Relaxed structures from a DFT study of a vacancy of O at the 180° domain wall on (010) in polar orthorhombic (Pca21) HfO2

They can include metastable forms and reference structures, such as a clean host or a free molecule. Learned potentials proposed many of the starting structures, and made any amorphous part.

The defect with the wall at one place (Hf72O143), relaxed in r2SCAN+rVV10:
215
Lattice="5.0433 5.2312 0 -5.0433 5.2312 0 -0.0006 0.0002 45.3435" pbc="T T T"
O -1.304 1.55 0.005
O 1.217 3.765 0.004
O -1.304 4.084 0.005
O 3.739 4.084 0.005
O -3.826 6.299 0.005
O 1.217 6.299 0.005
O -1.304 6.781 0.005
O 1.217 8.996 0.005
Hf 0.033 2.526 1.221
Hf -2.488 5.323 1.222
Hf 2.555 5.323 1.222
Hf 0.034 7.758 1.221
O 1.757 1.891 2.243
O -0.765 5.959 2.243
O 4.278 5.959 2.243
O 1.757 7.122 2.243
O -0.839 3.376 2.834
O -3.36 4.473 2.834
O 1.683 4.473 2.834
O -0.839 8.607 2.834
Hf -2.567 2.768 3.89
Hf 2.476 2.768 3.89
Hf -0.046 5.081 3.89
Hf -0.046 10.312 3.891
O -1.291 1.416 4.878
O -3.813 6.433 4.878
O 1.23 6.433 4.878
O -1.291 6.647 4.878
O 1.23 3.826 5.251
O -1.292 4.022 5.251
O 3.751 4.023 5.251
O 1.23 9.057 5.251
Hf -0.031 2.453 6.239
Hf -2.553 5.396 6.239
Hf 2.49 5.396 6.239
Hf -0.031 7.684 6.239
O 1.791 1.925 7.223
O -0.731 5.924 7.223
O 4.312 5.924 7.223
O 1.791 7.156 7.223
O -0.738 3.31 7.935
O -3.259 4.538 7.935
O 1.784 4.538 7.935
O -0.738 8.541 7.935
Hf -2.562 2.785 8.922
Hf 2.481 2.784 8.922
Hf -0.04 5.064 8.922
Hf -0.04 10.295 8.922
O -1.299 1.393 9.889
O -3.82 6.455 9.889
O 1.223 6.455 9.889
O -1.299 6.624 9.889
O 1.223 3.84 10.291
O -1.299 4.008 10.291
O 3.745 4.008 10.291
O 1.223 9.071 10.291
Hf -0.039 2.447 11.257
Hf -2.561 5.401 11.258
Hf 2.482 5.401 11.258
Hf -0.039 7.678 11.257
O 1.792 1.927 12.24
O -0.73 5.92 12.24
O 4.314 5.92 12.239
O 1.792 7.159 12.239
O -0.73 3.304 12.96
O -3.252 4.544 12.961
O 1.792 4.544 12.961
O -0.729 8.536 12.961
Hf -2.561 2.786 13.942
Hf 2.483 2.785 13.943
Hf -0.04 5.062 13.943
Hf -0.039 10.293 13.943
O -1.299 1.393 14.908
O -3.819 6.454 14.913
O 1.223 6.455 14.909
O -1.3 6.625 14.91
O 1.223 3.836 15.312
O -1.3 4.009 15.309
O 3.744 4.01 15.31
O 1.223 9.07 15.313
Hf -0.043 2.446 16.277
Hf -2.563 5.397 16.28
Hf 2.481 5.4 16.279
Hf -0.04 7.679 16.279
O 1.77 1.912 17.282
O -0.741 5.926 17.262
O 4.303 5.924 17.266
O 1.78 7.152 17.27
O -0.74 3.309 17.968
O -3.254 4.543 17.983
O 1.79 4.534 17.972
O -0.734 8.543 17.974
Hf -2.55 2.777 18.966
Hf 2.494 2.778 18.963
Hf -0.034 5.06 18.953
Hf -0.029 10.301 18.962
O -1.288 1.408 19.947
O -1.287 6.632 19.938
O -3.818 6.43 20.004
O 1.228 6.429 19.954
O 1.229 3.8 20.307
O -1.291 4.042 20.313
O 3.75 4.036 20.312
O 1.222 9.027 20.321
Hf -0.027 2.452 21.334
Hf -2.568 5.376 21.309
Hf 2.468 5.376 21.293
Hf -0.069 7.692 21.304
O -0.907 6.015 22.403
O 4.175 6.001 22.362
O 1.633 7.046 22.395
O -0.794 3.343 22.945
O 1.712 4.419 22.894
O -3.302 4.52 22.94
O -0.799 8.579 22.936
Hf 2.535 2.663 23.93
Hf -2.495 2.69 23.977
Hf 0.037 5.134 23.966
Hf 0.043 10.391 23.956
O -1.299 1.475 25.186
O 1.227 3.668 25.168
O -1.301 4.167 25.181
O 3.737 4.169 25.172
O -3.812 6.381 25.175
O 1.227 6.366 25.171
O -1.303 6.7 25.184
O 1.217 8.911 25.178
Hf -0.114 2.712 26.398
Hf -2.637 5.14 26.4
Hf 2.41 5.133 26.392
Hf -0.132 7.945 26.391
O -1.841 3.345 27.417
O 3.2 3.345 27.42
O 0.677 4.507 27.41
O 0.678 9.743 27.414
O 0.754 1.859 28.009
O -1.77 5.993 28.011
O 3.272 5.992 28.008
O 0.748 7.093 28.004
Hf -0.041 0.154 29.064
Hf -0.039 5.386 29.061
Hf -2.561 7.697 29.068
Hf 2.479 7.697 29.061
O 1.205 3.819 30.049
O -1.316 4.033 30.05
O 3.727 4.032 30.052
O 1.205 9.05 30.05
O -1.317 1.408 30.423
O -3.837 6.444 30.424
O 1.206 6.443 30.422
O -1.315 6.638 30.425
Hf -0.056 2.782 31.411
Hf -2.576 5.069 31.411
Hf 2.466 5.07 31.412
Hf -0.055 8.013 31.412
O -1.877 3.31 32.396
O 3.166 3.31 32.396
O 0.645 4.541 32.396
O 0.645 9.772 32.396
O 0.65 1.924 33.107
O -1.871 5.927 33.107
O 3.172 5.927 33.107
O 0.651 7.155 33.107
Hf -0.048 0.17 34.094
Hf -0.048 5.401 34.094
Hf -2.57 7.681 34.094
Hf 2.474 7.681 34.095
O 1.211 3.839 35.063
O -1.311 4.012 35.063
O 3.732 4.012 35.063
O 1.211 9.07 35.063
O -1.311 1.396 35.463
O -3.832 6.455 35.462
O 1.211 6.455 35.462
O -1.311 6.627 35.462
Hf -0.048 2.785 36.431
Hf -2.57 5.065 36.431
Hf 2.474 5.065 36.431
Hf -0.048 8.016 36.431
O -1.871 3.311 37.419
O 3.172 3.311 37.419
O 0.651 4.539 37.419
O 0.651 9.77 37.419
O 0.644 1.925 38.13
O -1.877 5.925 38.13
O 3.166 5.925 38.13
O 0.644 7.156 38.13
Hf -0.056 0.165 39.114
Hf -0.056 5.396 39.114
Hf -2.578 7.685 39.114
Hf 2.466 7.685 39.114
O 1.205 3.826 40.102
O -1.317 4.023 40.102
O 3.726 4.023 40.102
O 1.204 9.058 40.102
O -1.318 1.417 40.475
O -3.839 6.433 40.475
O 1.204 6.433 40.475
O -1.318 6.648 40.475
Hf -0.041 2.768 41.463
Hf -2.563 5.082 41.463
Hf 2.48 5.082 41.463
Hf -0.041 7.999 41.463
O -1.771 3.376 42.519
O -4.292 4.473 42.519
O 0.751 4.473 42.519
O -1.77 8.607 42.519
O 0.678 1.891 43.11
O -1.844 5.958 43.111
O 3.199 5.958 43.111
O 0.678 7.122 43.11
Hf 2.401 2.526 44.132
Hf -0.121 5.323 44.132
Hf 4.922 5.323 44.132
Hf 2.401 7.758 44.131

The defect with the wall at one place (Hf72O143), relaxed in r2SCAN+rVV10:
215
Lattice="5.0433 5.2312 0 -5.0433 5.2312 0 -0.0006 0.0002 45.3435" pbc="T T T"
O -1.305 1.55 0.005
O 1.215 3.765 0.004
O -1.306 4.083 0.006
O 3.737 4.083 0.006
O -3.827 6.298 0.005
O 1.216 6.298 0.005
O -1.305 6.781 0.005
O 1.216 8.996 0.005
Hf 0.032 2.526 1.222
Hf -2.49 5.323 1.222
Hf 2.554 5.323 1.223
Hf 0.032 7.757 1.222
O 1.756 1.891 2.243
O -0.766 5.958 2.243
O 4.277 5.959 2.243
O 1.756 7.122 2.243
O -0.84 3.376 2.834
O -3.362 4.473 2.834
O 1.681 4.473 2.835
O -0.84 8.607 2.834
Hf -2.57 2.768 3.891
Hf 2.473 2.768 3.891
Hf -0.048 5.081 3.891
Hf -0.048 10.312 3.891
O -1.294 1.416 4.878
O -3.815 6.433 4.878
O 1.228 6.433 4.878
O -1.294 6.647 4.878
O 1.227 3.826 5.251
O -1.295 4.023 5.251
O 3.748 4.023 5.251
O 1.227 9.058 5.251
Hf -0.034 2.453 6.239
Hf -2.556 5.396 6.239
Hf 2.488 5.396 6.239
Hf -0.034 7.684 6.239
O 1.788 1.925 7.223
O -0.734 5.924 7.223
O 4.31 5.924 7.223
O 1.788 7.157 7.223
O -0.741 3.31 7.935
O -3.263 4.539 7.935
O 1.781 4.539 7.935
O -0.741 8.541 7.935
Hf -2.565 2.786 8.922
Hf 2.478 2.785 8.923
Hf -0.044 5.064 8.923
Hf -0.044 10.295 8.923
O -1.302 1.394 9.888
O -3.824 6.456 9.889
O 1.219 6.456 9.888
O -1.302 6.625 9.889
O 1.219 3.841 10.291
O -1.303 4.009 10.291
O 3.741 4.009 10.291
O 1.219 9.072 10.291
Hf -0.043 2.447 11.258
Hf -2.565 5.402 11.258
Hf 2.478 5.402 11.258
Hf -0.043 7.679 11.258
O 1.789 1.929 12.239
O -0.733 5.921 12.239
O 4.311 5.92 12.238
O 1.79 7.161 12.238
O -0.733 3.305 12.961
O -3.255 4.546 12.962
O 1.788 4.545 12.962
O -0.733 8.537 12.962
Hf -2.567 2.788 13.943
Hf 2.477 2.788 13.943
Hf -0.045 5.063 13.944
Hf -0.044 10.295 13.944
O -1.304 1.392 14.906
O -3.825 6.458 14.911
O 1.217 6.458 14.906
O -1.306 6.625 14.907
O 1.218 3.84 15.315
O -1.306 4.008 15.311
O 3.739 4.008 15.311
O 1.218 9.075 15.314
Hf -0.047 2.445 16.278
Hf -2.567 5.402 16.278
Hf 2.477 5.403 16.278
Hf -0.045 7.68 16.277
O 1.776 1.921 17.277
O -0.733 5.92 17.251
O 4.31 5.917 17.256
O 1.786 7.162 17.257
O -0.741 3.305 17.975
O 1.787 4.542 17.979
O -3.254 4.552 17.988
O -0.735 8.54 17.981
Hf -2.572 2.787 18.966
Hf 2.48 2.789 18.97
Hf -0.048 5.057 18.953
Hf -0.04 10.296 18.966
O -1.306 1.388 19.914
O 1.212 6.453 19.924
O -1.303 6.613 19.907
O -3.826 6.456 19.992
O 1.215 3.834 20.326
O -1.306 4.011 20.324
O 3.737 4.014 20.322
O 1.21 9.061 20.331
Hf -0.046 2.443 21.3
Hf -2.555 5.401 21.3
Hf 2.467 5.402 21.278
Hf -0.07 7.674 21.289
O -0.739 5.911 22.279
O 4.29 5.924 22.268
O 1.768 7.141 22.289
O -0.732 3.297 22.998
O 1.778 4.479 22.956
O -3.24 4.562 22.989
O -0.73 8.538 22.99
Hf 2.488 2.755 23.943
Hf -2.551 2.772 23.972
Hf -0.025 5.056 23.974
Hf -0.019 10.315 23.954
O -3.796 6.449 24.941
O -1.283 1.411 24.956
O 1.242 6.427 24.951
O -1.282 6.633 24.951
O 1.242 3.805 25.319
O -1.284 4.031 25.336
O 3.758 4.033 25.315
O 1.236 9.047 25.324
Hf -0.038 2.468 26.316
Hf -2.561 5.383 26.315
Hf 2.488 5.372 26.312
Hf -0.042 7.697 26.309
O 1.686 1.852 27.37
O -0.836 5.992 27.371
O 4.212 5.99 27.369
O 1.687 7.086 27.367
O -0.76 3.34 27.964
O -3.282 4.502 27.96
O 1.758 4.501 27.958
O -0.765 8.574 27.954
Hf -2.486 2.703 28.98
Hf 2.558 2.704 28.982
Hf 0.037 5.14 28.982
Hf 0.038 10.371 28.981
O -1.3 1.466 30.198
O 1.221 3.681 30.198
O -1.302 4.164 30.199
O 3.742 4.163 30.196
O -3.821 6.379 30.196
O 1.222 6.378 30.196
O -1.299 6.698 30.197
O 1.22 8.912 30.198
Hf -0.118 2.706 31.415
Hf -2.639 5.14 31.415
Hf 2.405 5.14 31.414
Hf -0.118 7.936 31.415
O -1.84 3.342 32.437
O 3.203 3.342 32.436
O 0.682 4.505 32.436
O 0.681 9.736 32.436
O 0.754 1.855 33.026
O -1.767 5.991 33.026
O 3.276 5.991 33.026
O 0.754 7.087 33.026
Hf -0.04 0.15 34.083
Hf -0.04 5.381 34.083
Hf -2.562 7.696 34.083
Hf 2.481 7.696 34.084
O 1.205 3.814 35.073
O -1.317 4.032 35.073
O 3.726 4.032 35.072
O 1.205 9.046 35.073
O -1.316 1.408 35.443
O -3.838 6.438 35.442
O 1.205 6.438 35.443
O -1.316 6.64 35.442
Hf -0.055 2.777 36.433
Hf -2.576 5.069 36.433
Hf 2.467 5.069 36.433
Hf -0.055 8.009 36.433
O -1.867 3.314 37.424
O 3.176 3.314 37.424
O 0.654 4.533 37.424
O 0.654 9.764 37.424
O 0.654 1.917 38.123
O -1.868 5.93 38.123
O 3.175 5.93 38.123
O 0.654 7.148 38.122
Hf -0.056 0.162 39.114
Hf -0.056 5.393 39.114
Hf -2.577 7.685 39.114
Hf 2.466 7.685 39.114
O 1.203 3.823 40.104
O -1.318 4.024 40.104
O 3.725 4.024 40.104
O 1.203 9.054 40.104
O -1.319 1.417 40.474
O -3.84 6.43 40.474
O 1.203 6.43 40.473
O -1.319 6.648 40.474
Hf -0.043 2.766 41.464
Hf -2.564 5.081 41.464
Hf 2.479 5.081 41.464
Hf -0.043 7.997 41.464
O -1.771 3.376 42.52
O -4.292 4.471 42.52
O 0.751 4.471 42.52
O -1.77 8.607 42.521
O 0.678 1.888 43.11
O -1.844 5.958 43.11
O 3.2 5.959 43.11
O 0.678 7.12 43.11
Hf 2.4 2.526 44.132
Hf -0.122 5.321 44.133
Hf 4.922 5.321 44.132
Hf 2.399 7.757 44.132
